Relaxed point defects in Ca2SeO (Pmmm)

Each is one defect in a periodic cell, named by the atoms that it adds and removes. Nearby atoms may have rearranged, and its site needn't be the most stable one. Unless it was free, the lattice is the bulk crystal's, which may come from another functional.

O in place of one Ca atom (Ca63O33Se32, charge -3, atomic moments summing to 0.9 μB), relaxed in r2SCAN:
128
Lattice="7.9622 -4.6042 0 -7.9622 -4.6042 0 0 0 -35.76" pbc="T T T"
Ca -3.942 -4.668 -35.702
Ca 4.021 -4.548 -35.702
Ca 0.058 -4.582 -35.642
Ca 0.055 -0.031 -35.642
O -3.916 -4.636 -33.507
O 4.047 -4.58 -33.507
O -0.072 -4.575 -33.425
O 7.888 -4.64 -33.426
Ca -3.85 -2.305 -33.448
Ca -0.131 -6.91 -33.257
Ca 3.84 -2.306 -33.056
Ca 0.005 -2.306 -32.98
O 2.08 -6.911 -32.806
Ca -2.073 -4.622 -32.122
Ca 5.89 -4.592 -32.121
O -2.072 -6.909 -32.034
O -2.092 -2.304 -32.032
O 1.944 -2.293 -31.942
Ca 1.819 -4.919 -31.835
Ca -6.141 -4.305 -31.843
O 0.731 -6.908 -31.159
Ca -1.206 -6.904 -29.851
Se -3.955 -4.711 -29.702
Se 4 -4.508 -29.705
Ca -2.327 -2.303 -29.711
Ca 2.11 -2.302 -29.721
Se -0.123 -4.228 -29.577
Se -0.123 -0.37 -29.573
O -1.881 -6.903 -27.449
Ca 1.984 -4.709 -27.427
Ca -5.979 -4.491 -27.429
O -2.149 -2.299 -27.378
O 2.048 -2.299 -27.433
Ca -2.03 -4.612 -27.323
Ca 5.931 -4.589 -27.326
O 1.952 -6.903 -27.109
Ca -0.011 -2.297 -26.555
Ca -3.972 -6.902 -26.379
Ca -0.021 -6.903 -26.145
Ca 3.941 -6.902 -26.144
O -3.994 -4.627 -25.974
O -0.027 -4.563 -25.992
O 3.969 -4.573 -25.974
O -0.028 -0.033 -25.991
Ca -4.001 -4.64 -23.782
Ca 3.962 -4.559 -23.782
Ca -0.005 -4.521 -23.812
Ca -0.006 -0.074 -23.811
Se -1.993 -6.902 -23.696
Se -2.025 -2.298 -23.681
Se 1.992 -2.297 -23.691
Se 1.971 -6.9 -23.634
Ca -1.977 -6.902 -20.839
Ca 1.975 -6.902 -20.813
Ca -1.995 -2.297 -20.826
Ca 1.978 -2.297 -20.825
Se -3.983 -4.609 -20.73
Se -0.008 -4.593 -20.736
Se 3.979 -4.591 -20.729
Se 7.955 -4.607 -20.737
Ca -3.978 -4.603 -17.879
Ca -0.002 -4.599 -17.887
Ca 3.985 -4.598 -17.879
Ca 7.96 -4.602 -17.888
Se -1.99 -6.903 -17.819
Se 1.992 -6.903 -17.813
Se -1.996 -2.299 -17.816
Se 1.995 -2.3 -17.815
Ca -1.983 -6.906 -14.938
Ca 1.995 -6.906 -14.935
Se -3.976 -4.605 -14.928
Se 0.004 -4.6 -14.93
Se 3.985 -4.603 -14.93
Ca -1.988 -2.301 -14.936
Ca 1.997 -2.301 -14.933
Se 0.004 -0.005 -14.929
Se -1.973 -6.909 -11.969
Se 2.009 -6.909 -11.968
Ca -7.945 -4.608 -12.012
Ca -3.963 -4.608 -12.013
Ca 0.018 -4.606 -12.011
Ca 4 -4.607 -12.013
Se -1.973 -2.305 -11.971
Se 2.009 -2.305 -11.97
O -7.934 -4.608 -9.757
O -3.953 -4.609 -9.758
O 0.029 -4.608 -9.757
O 4.01 -4.607 -9.758
Ca -3.95 -6.91 -9.514
Ca 0.032 -6.91 -9.519
Ca -3.949 -2.306 -9.518
Ca 0.031 -2.306 -9.515
Ca -5.941 -4.609 -8.499
Ca -1.96 -4.608 -8.5
Ca 2.022 -4.608 -8.499
Ca 6.002 -4.609 -8.499
O -1.958 -6.911 -8.343
O 2.022 -6.911 -8.345
O -1.96 -2.306 -8.339
O 2.02 -2.306 -8.339
Se -7.93 -4.611 -6.091
Se -3.95 -4.612 -6.093
Se 0.032 -4.606 -6.092
Se 4.013 -4.606 -6.093
Ca -1.955 -6.911 -5.994
Ca 2.023 -6.911 -5.997
Ca -1.961 -2.307 -5.99
Ca 2.022 -2.307 -5.987
O -1.941 -6.911 -3.765
O 2.034 -6.911 -3.777
O -1.938 -2.307 -3.758
O 2.032 -2.307 -3.752
Ca -1.933 -4.609 -3.459
Ca 6.03 -4.609 -3.459
Ca -5.928 -4.602 -3.448
Ca 2.034 -4.617 -3.448
Ca -3.928 -6.911 -2.477
Ca 0.05 -6.911 -2.431
O -3.928 -4.618 -2.362
O 4.036 -4.6 -2.361
Ca -3.934 -2.307 -2.447
Ca 0.048 -2.307 -2.438
O -7.917 -4.616 -2.335
O 0.046 -4.601 -2.336
Se 2.042 -6.909 -0.225
Se -1.933 -6.909 -0.145
Se -1.946 -2.308 -0.137
Se 2.03 -2.306 -0.102

Se in place of one Ca atom (Ca63O32Se33, charge +2), relaxed in r2SCAN:
128
Lattice="7.9622 -4.6042 0 -7.9622 -4.6042 0 0 0 -35.76" pbc="T T T"
Se -1.991 -6.906 -35.738
Se 1.99 -6.906 -35.738
Se -1.99 -2.302 -35.738
Se 1.992 -2.301 -35.732
O -7.96 -4.604 -33.436
O -3.984 -4.603 -33.437
O 0.002 -4.605 -33.436
O 3.978 -4.605 -33.437
Ca 0.002 -6.906 -33.296
Ca 3.978 -6.906 -33.295
Ca 0.003 -2.302 -33.298
Ca 3.977 -2.302 -33.302
Ca -5.972 -4.603 -32.27
Ca -1.992 -4.603 -32.281
Ca 1.99 -4.604 -32.271
Ca 5.971 -4.604 -32.281
O -1.995 -6.906 -32.05
O 1.99 -6.906 -32.033
O -1.988 -2.302 -32.044
O 1.991 -2.302 -32.038
Ca -2.002 -6.906 -29.797
Ca 1.991 -6.907 -29.779
Ca -1.985 -2.302 -29.791
Ca 1.991 -2.302 -29.783
Se 0 -9.202 -29.697
Se -3.983 -4.596 -29.698
Se -0.001 -4.61 -29.697
Se 3.979 -4.612 -29.697
O -2.011 -6.906 -27.451
O 1.994 -6.906 -27.393
O -1.984 -2.302 -27.433
O 1.992 -2.302 -27.435
Ca -5.969 -4.603 -27.312
Ca -1.997 -4.604 -27.326
Ca 1.991 -4.605 -27.313
Ca 5.965 -4.604 -27.324
Ca -0.034 -6.906 -26.328
Ca -3.956 -2.302 -26.302
Ca 0.008 -2.302 -26.298
Ca 3.976 -2.302 -26.294
O 0.001 -9.201 -26.025
O -3.985 -4.593 -26.007
O -0.001 -4.612 -26.021
O 3.971 -4.615 -26.007
Se -1.997 -6.916 -23.789
Ca -3.967 -4.637 -23.792
Ca -0.018 -4.611 -23.819
Ca 3.983 -4.571 -23.791
Ca 7.948 -4.602 -23.826
Se -1.962 -2.299 -23.686
Se 1.967 -2.3 -23.733
Se 1.985 -6.912 -23.589
Se 0.189 -8.847 -20.805
Ca -2.099 -6.939 -20.84
Se 1.794 -6.945 -20.815
Se 0.154 -5.044 -20.809
Se -3.951 -4.587 -20.807
Se 3.956 -4.572 -20.81
Ca -2.358 -2.265 -20.828
Ca 2.06 -2.287 -20.828
Se 2.012 -6.911 -18.114
Se -1.934 -2.292 -17.998
Se -1.977 -6.912 -17.914
Ca -3.951 -4.648 -17.853
Ca 3.998 -4.553 -17.856
Se 1.97 -2.296 -17.949
Ca 0.003 -9.198 -17.803
Ca -0.001 -4.614 -17.819
Se 0.013 -9.189 -14.976
Se -3.989 -4.578 -15.012
Se 0.011 -4.623 -14.989
Se 3.97 -4.629 -15.01
Ca -2.004 -6.907 -14.895
Ca -1.99 -2.3 -14.905
Ca 2 -2.301 -14.906
Ca 1.999 -6.906 -14.837
Se -1.991 -6.905 -11.997
Se 1.987 -6.906 -11.982
Ca -3.98 -4.605 -11.979
Ca -0.002 -4.601 -11.974
Ca 3.983 -4.603 -11.978
Se -1.985 -2.302 -12.004
Se 1.99 -2.302 -12.005
Ca -0.002 -0.003 -11.971
O -3.98 -4.605 -9.746
O -0.002 -4.604 -9.742
O 3.982 -4.605 -9.745
O -0.002 -0.001 -9.741
Ca -0.002 -6.906 -9.493
Ca -3.98 -2.303 -9.498
Ca -0.001 -2.303 -9.492
Ca 3.981 -2.302 -9.498
Ca -5.971 -4.604 -8.48
Ca -1.992 -4.604 -8.478
Ca 1.991 -4.604 -8.481
Ca 5.97 -4.604 -8.478
O -1.992 -6.906 -8.324
O 1.991 -6.906 -8.326
O -1.992 -2.302 -8.325
O 1.991 -2.302 -8.326
Ca -1.993 -6.906 -6.005
Ca 1.991 -6.906 -6.007
Se -3.982 -4.603 -6.034
Se -0.001 -4.604 -6.032
Se 3.98 -4.605 -6.034
Se 7.962 -4.603 -6.032
Ca -1.991 -2.302 -6.005
Ca 1.991 -2.302 -6.005
O -1.991 -6.906 -3.713
O 1.991 -6.906 -3.715
O -1.991 -2.302 -3.714
O 1.991 -2.302 -3.713
Ca -5.971 -4.604 -3.528
Ca -1.991 -4.604 -3.526
Ca 1.991 -4.604 -3.527
Ca 5.971 -4.604 -3.526
Ca 0 -6.906 -2.503
Ca -3.982 -2.302 -2.502
Ca 0 -2.302 -2.502
Ca 3.981 -2.302 -2.501
O -3.982 -4.604 -2.313
O 0 -4.603 -2.313
O 3.981 -4.604 -2.313
O 0 0 -2.313
Ca 0 -9.207 -0.012
Ca -3.981 -4.601 -0.012
Ca 0.001 -4.605 -0.012
Ca 3.98 -4.607 -0.012

Se in place of one Ca atom (Ca63O32Se33, charge -2), relaxed in r2SCAN:
128
Lattice="7.9622 -4.6042 0 -7.9622 -4.6042 0 0 0 -35.76" pbc="T T T"
Ca 0.005 -9.195 -35.755
Ca -3.978 -4.591 -35.755
Ca 3.987 -4.589 -35.756
O 0.008 -9.188 -33.477
O -3.979 -4.584 -33.477
O 0.007 -4.583 -33.481
O 3.985 -4.583 -33.48
Ca 0.007 -6.886 -33.253
Ca 3.984 -6.884 -33.251
Ca -3.979 -6.885 -33.248
Ca 0.009 -2.279 -33.248
Ca -5.966 -4.581 -32.209
Ca -1.984 -4.58 -32.231
Ca 1.996 -4.579 -32.222
Ca 5.976 -4.579 -32.222
O -1.987 -6.879 -32.09
O 1.993 -6.881 -32.089
O -1.986 -2.278 -32.091
O 1.996 -2.278 -32.077
Se -0.004 -9.18 -29.815
Se -3.988 -4.572 -29.809
Se -0.007 -4.574 -29.819
Se 3.986 -4.58 -29.823
Ca -1.997 -6.862 -29.735
Ca 1.985 -6.86 -29.726
Ca -1.988 -2.283 -29.737
Ca 1.992 -2.291 -29.705
O -2.028 -6.857 -27.497
O 1.966 -6.868 -27.505
O -2.004 -2.268 -27.498
O 1.965 -2.275 -27.466
Ca -6.009 -4.561 -27.188
Ca -2.052 -4.571 -27.173
Ca 5.948 -4.554 -27.244
Ca 1.969 -4.58 -27.1
Ca -0.054 -6.866 -26.2
Ca 3.989 -6.858 -26.223
Ca -0.037 -2.282 -26.21
Ca -4.002 -6.848 -26.15
O -0.078 -4.555 -26.056
O 7.915 -4.579 -26.056
O 4.014 -4.539 -26.069
O -4.051 -4.549 -26.016
Se 2.021 -6.547 -24.152
Se -2.022 -6.864 -23.889
Se 1.928 -2.291 -23.875
Se -2.086 -2.32 -23.842
Ca 7.784 -4.697 -23.728
Ca -0.075 -4.578 -23.654
Ca 3.984 -4.518 -23.679
Ca -4.261 -4.464 -23.585
Se 1.255 -7.834 -21.957
Ca -1.599 -6.971 -20.832
Se -3.729 -4.932 -20.772
Se 4.177 -4.482 -20.816
Se -0.022 -4.38 -20.78
Ca -2.189 -2.424 -20.791
Ca 2.116 -2.39 -20.795
Se -0.042 -0.377 -20.592
Ca 0.078 -4.659 -17.959
Ca 4.025 -4.663 -17.968
Ca -3.943 -4.622 -17.955
Se -1.902 -6.944 -17.81
Se 2.049 -6.938 -17.772
Ca -7.869 -4.59 -17.81
Se -1.952 -2.33 -17.806
Se 2.056 -2.345 -17.785
Ca -1.96 -6.918 -14.976
Ca 2.029 -6.912 -14.964
Ca -1.975 -2.33 -14.974
Ca 2.027 -2.335 -14.955
Se -3.953 -4.638 -14.89
Se 0.028 -4.611 -14.891
Se 4.02 -4.613 -14.891
Se 0.032 -0.034 -14.855
Ca -3.976 -4.613 -12.032
Ca 0.007 -4.611 -12.028
Ca 3.991 -4.611 -12.032
Ca 0.007 -0.009 -12.017
Se -1.983 -6.913 -11.891
Se 1.998 -6.913 -11.889
Se -1.984 -2.312 -11.891
Se 1.998 -2.312 -11.885
O -3.979 -4.61 -9.711
O 0.002 -4.609 -9.707
O 3.986 -4.609 -9.711
O 0.002 -0.006 -9.704
Ca 0.001 -6.91 -9.539
Ca -3.98 -2.307 -9.545
Ca 0.001 -2.308 -9.538
Ca 3.983 -2.307 -9.543
Ca -5.968 -4.606 -8.529
Ca -1.99 -4.607 -8.53
Ca 1.995 -4.607 -8.532
Ca 5.973 -4.607 -8.527
O -1.989 -6.908 -8.289
O 1.993 -6.908 -8.29
O -1.99 -2.304 -8.29
O 1.994 -2.304 -8.29
Se 0.002 -9.206 -5.992
Ca -1.989 -6.903 -6.017
Ca 1.992 -6.903 -6.018
Se -3.981 -4.603 -5.995
Se 0.002 -4.602 -5.994
Se 3.983 -4.602 -5.992
Ca -1.99 -2.301 -6.018
Ca 1.992 -2.301 -6.018
O -1.987 -6.899 -3.705
O 1.994 -6.899 -3.705
O -1.987 -2.295 -3.705
O 1.994 -2.295 -3.705
Ca -5.968 -4.596 -3.52
Ca -1.987 -4.597 -3.521
Ca 1.995 -4.597 -3.521
Ca 5.976 -4.596 -3.521
Ca -3.977 -6.897 -2.495
Ca 0.004 -6.897 -2.493
Ca 3.985 -6.897 -2.495
Ca 0.004 -2.292 -2.494
O 0.004 -9.199 -2.314
O -3.977 -4.594 -2.315
O 0.004 -4.594 -2.315
O 3.986 -4.594 -2.315
Se -1.988 -6.895 -0.035
Se 1.997 -6.894 -0.037
Ca 0.005 -4.59 0.003
Se -1.989 -2.292 -0.035
Se 1.995 -2.292 -0.034

Se in place of one Ca atom (Ca63O32Se33, charge +1, atomic moments summing to 0.7 μB), relaxed in r2SCAN:
128
Lattice="7.9622 -4.6042 0 -7.9622 -4.6042 0 0 0 -35.76" pbc="T T T"
Se 1.989 -2.302 -35.75
Se -1.991 -6.907 -35.748
Se 1.988 -6.907 -35.748
Se -1.991 -2.302 -35.749
O -3.985 -4.603 -33.448
O -0.001 -4.604 -33.448
O 3.977 -4.604 -33.448
O 7.961 -4.603 -33.448
Ca -0.001 -6.906 -33.275
Ca 3.976 -6.906 -33.276
Ca -0.001 -2.302 -33.28
Ca 3.976 -2.302 -33.281
Ca -5.974 -4.603 -32.254
Ca -1.993 -4.603 -32.261
Ca 1.988 -4.603 -32.254
Ca 5.969 -4.603 -32.262
O -1.995 -6.905 -32.048
O 1.988 -6.905 -32.034
O -1.992 -2.301 -32.047
O 1.987 -2.301 -32.045
Ca -1.999 -6.905 -29.764
Ca -1.992 -2.299 -29.763
Ca 1.986 -2.3 -29.759
Se -0.005 -9.201 -29.715
Ca 1.987 -6.906 -29.749
Se -3.987 -4.598 -29.715
Se -0.005 -4.607 -29.717
Se 3.975 -4.608 -29.716
O -2.005 -6.904 -27.434
O 1.988 -6.905 -27.387
O -1.994 -2.299 -27.429
O 1.987 -2.3 -27.432
Ca -5.976 -4.601 -27.265
Ca -2.001 -4.602 -27.271
Ca 1.987 -4.603 -27.27
Ca 5.963 -4.601 -27.266
Ca 0.001 -2.296 -26.252
Ca -0.031 -6.908 -26.249
Ca -3.962 -2.299 -26.237
Ca 3.969 -2.297 -26.243
O 0.001 -9.202 -26
O -3.995 -4.593 -25.993
O -0.001 -4.607 -26.008
O 3.966 -4.607 -25.997
Se -1.98 -6.91 -23.794
Ca -0.021 -4.594 -23.781
Se -2.001 -2.312 -23.758
Se 1.976 -2.3 -23.768
Ca -3.963 -4.618 -23.737
Ca 3.975 -4.565 -23.748
Ca -0.017 -0.021 -23.743
Se 1.974 -6.892 -23.577
Ca -1.931 -7.009 -20.826
Se 1.842 -6.777 -20.799
Se 0.184 -4.986 -20.802
Se -3.823 -4.577 -20.806
Se 3.961 -4.433 -20.801
Ca 2.08 -2.154 -20.825
Ca -2.274 -2.115 -20.825
Se -0.084 -0.163 -20.806
Se 1.996 -6.9 -18.132
Se -1.955 -6.914 -17.889
Ca -3.945 -4.636 -17.901
Ca 3.991 -4.545 -17.883
Se -1.986 -2.322 -17.924
Se 1.983 -2.306 -17.911
Ca -0.008 -0.045 -17.898
Ca -0.005 -4.597 -17.841
Se 0.014 -9.194 -15
Se -3.993 -4.584 -15.008
Se 0.013 -4.622 -14.984
Se 3.967 -4.628 -15.001
Ca -1.995 -6.914 -14.938
Ca 1.992 -6.911 -14.895
Ca -1.995 -2.302 -14.945
Ca 1.997 -2.295 -14.941
Se -1.993 -6.91 -11.999
Se 1.99 -6.909 -11.991
Ca -3.977 -4.608 -12.019
Ca -0.003 -4.602 -12.011
Ca 3.983 -4.604 -12.017
Se -1.988 -2.305 -12.004
Se 1.992 -2.303 -11.999
Ca -0.003 -0.006 -12.015
O -3.979 -4.606 -9.762
O 0 -4.606 -9.758
O 3.981 -4.607 -9.761
O -0.001 -0.002 -9.76
Ca -0.001 -6.909 -9.527
Ca -3.979 -2.304 -9.53
Ca 0.001 -2.304 -9.527
Ca 3.981 -2.304 -9.531
Ca -5.97 -4.606 -8.512
Ca -1.991 -4.606 -8.508
Ca 1.992 -4.606 -8.509
Ca 5.971 -4.606 -8.509
O -1.992 -6.908 -8.333
O 1.992 -6.908 -8.335
O -1.99 -2.304 -8.334
O 1.992 -2.303 -8.334
Ca -1.991 -6.908 -6.017
Ca 1.991 -6.908 -6.018
Se -3.981 -4.605 -6.035
Se 0 -4.606 -6.033
Se 3.981 -4.606 -6.035
Ca -1.99 -2.303 -6.017
Ca 1.991 -2.303 -6.018
Se 0.001 -0.001 -6.034
O -1.991 -6.908 -3.716
O 1.991 -6.908 -3.716
O -1.99 -2.303 -3.716
O 1.991 -2.303 -3.717
Ca -5.971 -4.606 -3.525
Ca -1.991 -4.606 -3.525
Ca 1.991 -4.605 -3.525
Ca 5.972 -4.605 -3.525
Ca 0 -6.907 -2.502
Ca -3.981 -2.303 -2.501
Ca 0 -2.303 -2.501
Ca 3.981 -2.303 -2.501
O -3.981 -4.605 -2.312
O 0 -4.605 -2.312
O 3.981 -4.605 -2.312
O 0 -0.001 -2.312
Ca -3.982 -4.603 -0.007
Ca 0 -4.605 -0.007
Ca 3.979 -4.606 -0.007
Ca -0.001 0 -0.007

Se in place of one Ca atom (Ca63O32Se33, charge -1, atomic moments summing to 0.6 μB), relaxed in r2SCAN:
128
Lattice="7.9622 -4.6042 0 -7.9622 -4.6042 0 0 0 -35.76" pbc="T T T"
O 0 -9.188 -33.461
O -3.986 -4.584 -33.461
O -0.001 -4.583 -33.462
O 3.977 -4.584 -33.462
Ca -3.987 -6.885 -33.258
Ca -0.001 -6.886 -33.26
Ca 3.975 -6.885 -33.258
Ca 0 -2.281 -33.258
Ca -5.974 -4.582 -32.221
Ca -1.992 -4.582 -32.235
Ca 1.988 -4.582 -32.227
Ca 5.969 -4.582 -32.232
O -1.995 -6.883 -32.069
O 1.986 -6.884 -32.066
O -1.993 -2.28 -32.071
O 1.988 -2.28 -32.061
Se -0.004 -9.188 -29.771
Se -3.989 -4.581 -29.766
Se -0.007 -4.583 -29.771
Se 3.977 -4.586 -29.773
Ca -1.998 -6.878 -29.742
Ca 1.983 -6.875 -29.732
Ca -1.992 -2.283 -29.746
Ca 1.987 -2.288 -29.725
O -2.009 -6.877 -27.47
O 1.978 -6.88 -27.47
O -1.991 -2.278 -27.478
O 1.982 -2.28 -27.456
Ca -5.988 -4.575 -27.211
Ca -2.017 -4.582 -27.222
Ca 1.982 -4.585 -27.171
Ca 5.966 -4.574 -27.249
Ca -3.988 -6.878 -26.201
Ca -0.034 -6.879 -26.214
Ca 4.001 -6.873 -26.236
Ca -0.016 -2.289 -26.228
O -0.022 -9.193 -26.033
O -4.006 -4.578 -26.016
O -0.043 -4.573 -26.041
O 4.008 -4.563 -26.048
Se 2.027 -6.643 -24.065
Se 1.965 -2.302 -23.853
Se -1.97 -6.883 -23.827
Se -2.053 -2.299 -23.831
Ca -4.103 -4.571 -23.693
Ca -0.047 -4.558 -23.693
Ca 4.001 -4.536 -23.698
Ca -0.073 -0.073 -23.737
Se 1.581 -7.975 -21.841
Ca -1.788 -6.935 -20.787
Se -3.893 -4.809 -20.774
Se 4.106 -4.469 -20.82
Se -0.124 -4.442 -20.813
Ca -2.225 -2.388 -20.795
Ca 2.013 -2.432 -20.788
Se -0.119 -0.252 -20.654
Ca 0.049 -4.655 -17.934
Ca 3.975 -4.655 -17.936
Ca -3.992 -4.577 -17.874
Ca 0.059 -9.166 -17.795
Se -1.968 -6.91 -17.835
Se 2.012 -6.924 -17.791
Se -1.977 -2.303 -17.843
Se 2.012 -2.312 -17.829
Ca -1.971 -6.906 -14.956
Ca 2.019 -6.898 -14.952
Ca -1.975 -2.313 -14.959
Ca 2.016 -2.325 -14.951
Se -3.962 -4.621 -14.905
Se 0.019 -4.603 -14.916
Se 4.009 -4.601 -14.919
Se 0.023 -0.015 -14.879
Ca -7.947 -4.609 -12.013
Ca -3.968 -4.608 -12.024
Ca 0.013 -4.607 -12.025
Ca 3.999 -4.608 -12.027
Se -1.976 -6.909 -11.922
Se 2.005 -6.908 -11.919
Se -1.979 -2.307 -11.92
Se 2.006 -2.309 -11.92
O -7.949 -4.607 -9.719
O -3.968 -4.607 -9.724
O 0.012 -4.606 -9.723
O 3.997 -4.606 -9.725
Ca -3.968 -6.909 -9.542
Ca 0.013 -6.907 -9.539
Ca -3.97 -2.304 -9.543
Ca 0.012 -2.305 -9.538
Ca -5.958 -4.604 -8.525
Ca -1.98 -4.605 -8.527
Ca 2.005 -4.605 -8.531
Ca 5.984 -4.604 -8.524
O -1.98 -6.906 -8.302
O 2.002 -6.906 -8.301
O -1.981 -2.302 -8.303
O 2.003 -2.303 -8.303
Ca -1.986 -6.902 -6.02
Ca 1.996 -6.901 -6.019
Se -7.957 -4.6 -6.005
Se -3.977 -4.601 -6.007
Se 0.005 -4.601 -6.008
Se 3.987 -4.601 -6.008
Ca -1.985 -2.299 -6.02
Ca 1.995 -2.299 -6.021
O -1.987 -6.897 -3.706
O 1.994 -6.897 -3.705
O -1.986 -2.293 -3.706
O 1.995 -2.293 -3.707
Ca -5.968 -4.594 -3.525
Ca -1.987 -4.595 -3.525
Ca 1.994 -4.595 -3.525
Ca 5.975 -4.595 -3.525
Ca -3.977 -6.894 -2.497
Ca 0.004 -6.894 -2.497
Ca 3.985 -6.894 -2.498
Ca 0.004 -2.29 -2.497
O 0.003 -9.196 -2.31
O -3.978 -4.592 -2.31
O 0.003 -4.592 -2.311
O 3.984 -4.592 -2.311
Ca 0.001 -9.192 0.001
Se -1.992 -6.892 -0.011
Se 1.996 -6.892 -0.01
Ca -3.981 -4.59 0.001
Ca 0 -4.589 0
Ca 3.982 -4.587 0
Se -1.993 -2.289 -0.01
Se 1.991 -2.289 -0.009

Ca in place of one O atom (Ca65O31Se32, charge +2), loosely relaxed in r2SCAN:
128
Lattice="7.9622 -4.6042 0 -7.9622 -4.6042 0 0 0 -35.76" pbc="T T T"
O -0.009 -9.199 -33.529
O -3.963 -4.595 -33.529
O -0.036 -4.593 -33.547
O 4.028 -4.593 -33.545
Ca -3.94 -6.89 -33.407
Ca -0.031 -6.902 -33.424
Ca -3.941 -2.298 -33.422
Ca -0.032 -2.286 -33.41
Ca 1.996 -4.589 -32.576
Ca -5.967 -4.599 -32.433
Ca -1.986 -4.592 -32.368
Ca 5.979 -4.591 -32.365
O 1.994 -6.875 -32.182
O 1.993 -2.315 -32.152
O -1.978 -6.894 -32.098
O -1.991 -2.289 -32.098
Ca 1.989 -6.745 -30.028
Ca 1.986 -2.457 -29.979
Se -3.938 -4.595 -29.913
Se 7.938 -4.595 -29.885
Ca -1.979 -6.889 -29.842
Ca -1.998 -2.282 -29.84
Se 0.002 -4.585 -29.724
Se 3.98 -4.582 -29.73
Ca -5.933 -4.665 -28.034
O -2.013 -6.879 -27.461
O -1.98 -2.275 -27.459
Ca -1.97 -4.575 -27.327
Ca 5.941 -4.575 -27.322
O 1.987 -2.165 -27.349
Ca 1.984 -4.525 -27.212
Ca -3.927 -6.882 -26.191
Ca -0.065 -2.275 -26.197
Ca -0.159 -6.866 -26.136
Ca -3.838 -2.262 -26.136
O -0.005 -4.574 -25.984
O 3.972 -4.575 -25.984
O -3.89 -4.583 -25.924
O 7.829 -4.585 -25.882
Ca -5.989 -4.505 -25.325
Se -2 -6.885 -23.716
Se 1.985 -6.911 -23.666
Ca 0.05 -4.564 -23.66
Ca 3.912 -4.565 -23.661
Se -2 -2.292 -23.716
Se 1.982 -2.208 -23.703
Ca -3.653 -4.597 -23.427
Ca 7.601 -4.598 -23.428
Se -0.006 -4.582 -20.779
Se 3.98 -4.581 -20.778
Se -0.005 -9.193 -20.675
Ca 1.984 -6.879 -20.652
Se -3.985 -4.591 -20.672
Ca 1.983 -2.284 -20.657
Ca -1.989 -6.886 -20.622
Ca -1.995 -2.283 -20.622
Se -1.99 -6.888 -17.805
Se 1.986 -6.885 -17.818
Ca -0.004 -4.585 -17.765
Ca 3.979 -4.584 -17.761
Se -1.992 -2.285 -17.806
Se 1.985 -2.291 -17.82
Ca -0.004 -9.19 -17.731
Ca -3.983 -4.587 -17.724
Se 0.001 -9.199 -14.906
Se -3.986 -4.593 -14.903
Se -0.003 -4.589 -14.922
Se 3.98 -4.591 -14.922
Ca -2 -6.893 -14.842
Ca 1.996 -6.887 -14.845
Ca -2.002 -2.288 -14.842
Ca 1.997 -2.294 -14.843
Ca 0 -9.195 -11.987
Ca -3.984 -4.591 -11.989
Ca -0.002 -4.591 -11.991
Ca 3.98 -4.59 -11.994
Se -1.99 -6.895 -11.944
Se 1.987 -6.893 -11.945
Se -1.99 -2.291 -11.946
Se 1.986 -2.293 -11.946
O -0.001 -9.193 -9.74
O -3.983 -4.589 -9.742
O -0.002 -4.589 -9.743
O 3.98 -4.589 -9.744
Ca -3.983 -6.891 -9.531
Ca -0.001 -6.891 -9.53
Ca 3.979 -6.891 -9.531
Ca -0.002 -2.287 -9.53
Ca -5.973 -4.589 -8.537
Ca -1.992 -4.589 -8.539
Ca 1.989 -4.589 -8.54
Ca 5.969 -4.589 -8.539
O -1.992 -6.891 -8.332
O 1.99 -6.891 -8.331
O -1.992 -2.287 -8.332
O 1.989 -2.287 -8.332
Ca -1.99 -6.892 -6.062
Ca 1.991 -6.89 -6.062
Ca -1.991 -2.287 -6.062
Ca 1.991 -2.288 -6.062
Se 0 -9.193 -6.036
Se -3.981 -4.589 -6.035
Se 0 -4.589 -6.037
Se 3.981 -4.589 -6.037
O -1.988 -6.893 -3.75
O 1.993 -6.893 -3.749
O -1.989 -2.289 -3.75
O 1.993 -2.289 -3.749
Ca -5.969 -4.591 -3.602
Ca -1.99 -4.591 -3.602
Ca 1.993 -4.591 -3.6
Ca 5.976 -4.591 -3.602
Ca -3.979 -6.894 -2.597
Ca 0.003 -6.894 -2.595
Ca 3.983 -6.894 -2.594
Ca 0.002 -2.29 -2.598
O 0.006 -9.197 -2.357
O -3.982 -4.593 -2.357
O 0 -4.591 -2.365
O 3.986 -4.591 -2.364
Ca 0.006 -9.201 -0.116
Ca -3.98 -4.596 -0.115
Ca -0.015 -4.591 -0.126
Ca 4.005 -4.593 -0.125
Se -1.987 -6.897 -0.04
Se 1.992 -6.886 -0.019
Se -1.984 -2.294 -0.041
Se 1.994 -2.306 -0.011
